Relaxed crystal structures

NiPdS2 (P-4m2), relaxed in r2SCAN:
{"group": "P-4m2", "cell": {"a": 3.379, "c": 12.023}, "sites": [["Ni", "2g", 0, 0.5, 0.118], ["Pd", "2g", 0, 0.5, 0.6318], ["S", "1a", 0, 0, 0], ["S", "1d", 0, 0, 0.5], ["S", "2e", 0, 0, 0.2349]]}

Mn2Pd (I4/mmm), relaxed in r2SCAN:
{"group": "I4/mmm", "cell": {"a": 3.224, "c": 8.588}, "sites": [["Pd", "2a", 0, 0, 0], ["Mn", "4e", 0, 0, 0.3332]]}

Mn2RuPd (Fm-3m), relaxed in r2SCAN:
{"group": "Fm-3m", "cell": {"a": 6.096}, "sites": [["Ru", "4a", 0, 0, 0], ["Pd", "4b", 0.5, 0.5, 0.5], ["Mn", "8c", 0.25, 0.25, 0.25]]}

Mn5RhPd2 (I4/mmm), relaxed in r2SCAN:
{"group": "I4/mmm", "cell": {"a": 6.226, "c": 6.082}, "sites": [["Mn", "2a", 0, 0, 0], ["Rh", "2b", 0, 0, 0.5], ["Pd", "4c", 0, 0.5, 0], ["Mn", "8f", 0.25, 0.25, 0.25]]}

Mn5RhPd2 (R-3m), relaxed in r2SCAN:
{"group": "R-3m", "cell": {"a": 4.363, "c": 21.469}, "sites": [["Mn", "3a", 0, 0, 0], ["Rh", "3b", 0, 0, 0.5], ["Pd", "6c", 0, 0, 0.2518], ["Mn", "6c", 0, 0, 0.1268], ["Mn", "6c", 0, 0, 0.377]]}

Mn5NiRhPd (Immm), relaxed in r2SCAN:
{"group": "Immm", "cell": {"a": 6.398, "b": 6.03, "c": 5.834}, "sites": [["Mn", "2a", 0, 0, 0], ["Ni", "2b", 0, 0.5, 0.5], ["Rh", "2c", 0.5, 0.5, 0], ["Pd", "2d", 0.5, 0, 0.5], ["Mn", "8k", 0.25, 0.25, 0.25]]}

Mn5NiRhPd (P4/mmm), relaxed in r2SCAN:
{"group": "P4/mmm", "cell": {"a": 4.144, "c": 6.597}, "sites": [["Mn", "1a", 0, 0, 0], ["Rh", "1d", 0.5, 0.5, 0.5], ["Pd", "1c", 0.5, 0.5, 0], ["Ni", "1b", 0, 0, 0.5], ["Mn", "4i", 0, 0.5, 0.2658]]}
